Relaxed crystal structures

Zr3CTe (Cmcm), relaxed in r2SCAN:
{"group": "Cmcm", "cell": {"a": 3.551, "b": 11.913, "c": 8.917}, "sites": [["Zr", "4c", 0, 0.0478, 0.25], ["Zr", "8f", 0, 0.377, 0.0503], ["C", "4a", 0, 0, 0], ["Te", "4c", 0, 0.7432, 0.25]]}

Zr4Ta2C5 (C2/m), relaxed in PBEsol:
{"group": "C2/m", "cell": {"a": 5.665, "b": 9.677, "c": 5.646, "beta": 110.88}, "sites": [["Zr", "8j", 0.2465, 0.1744, 0.2506], ["Ta", "4i", 0.2306, 0, 0.7716], ["C", "2a", 0, 0, 0], ["C", "4g", 0, 0.3389, 0], ["C", "4h", 0, 0.1584, 0.5]]}

Zr4AlC2 (Cmcm), relaxed in r2SCAN:
{"group": "Cmcm", "cell": {"a": 3.425, "b": 11.425, "c": 11.982}, "sites": [["Zr", "4a", 0, 0, 0], ["Zr", "4c", 0, 0.4199, 0.25], ["Zr", "8f", 0, 0.261, 0.6051], ["Al", "4c", 0, 0.1098, 0.25], ["C", "8f", 0, 0.3637, 0.0598]]}

Zr4Ta2C5 (P-3m1), relaxed in r2SCAN:
{"group": "P-3m1", "cell": {"a": 3.273, "c": 15.835}, "sites": [["C", "1a", 0, 0, 0], ["Zr", "2d", "1/3", "2/3", 0.0857], ["C", "2d", "1/3", "2/3", 0.8262], ["Zr", "2c", 0, 0, 0.256], ["C", "2d", "1/3", "2/3", 0.3516], ["Ta", "2d", "1/3", "2/3", 0.5807]]}

Zr4Ta2C5 (R-3m), relaxed in r2SCAN:
{"group": "R-3m", "cell": {"a": 3.269, "c": 47.367}, "sites": [["C", "3a", 0, 0, 0], ["Zr", "6c", 0, 0, 0.3621], ["C", "6c", 0, 0, 0.2752], ["Zr", "6c", 0, 0, 0.086], ["C", "6c", 0, 0, 0.4507], ["Ta", "6c", 0, 0, 0.1921]]}
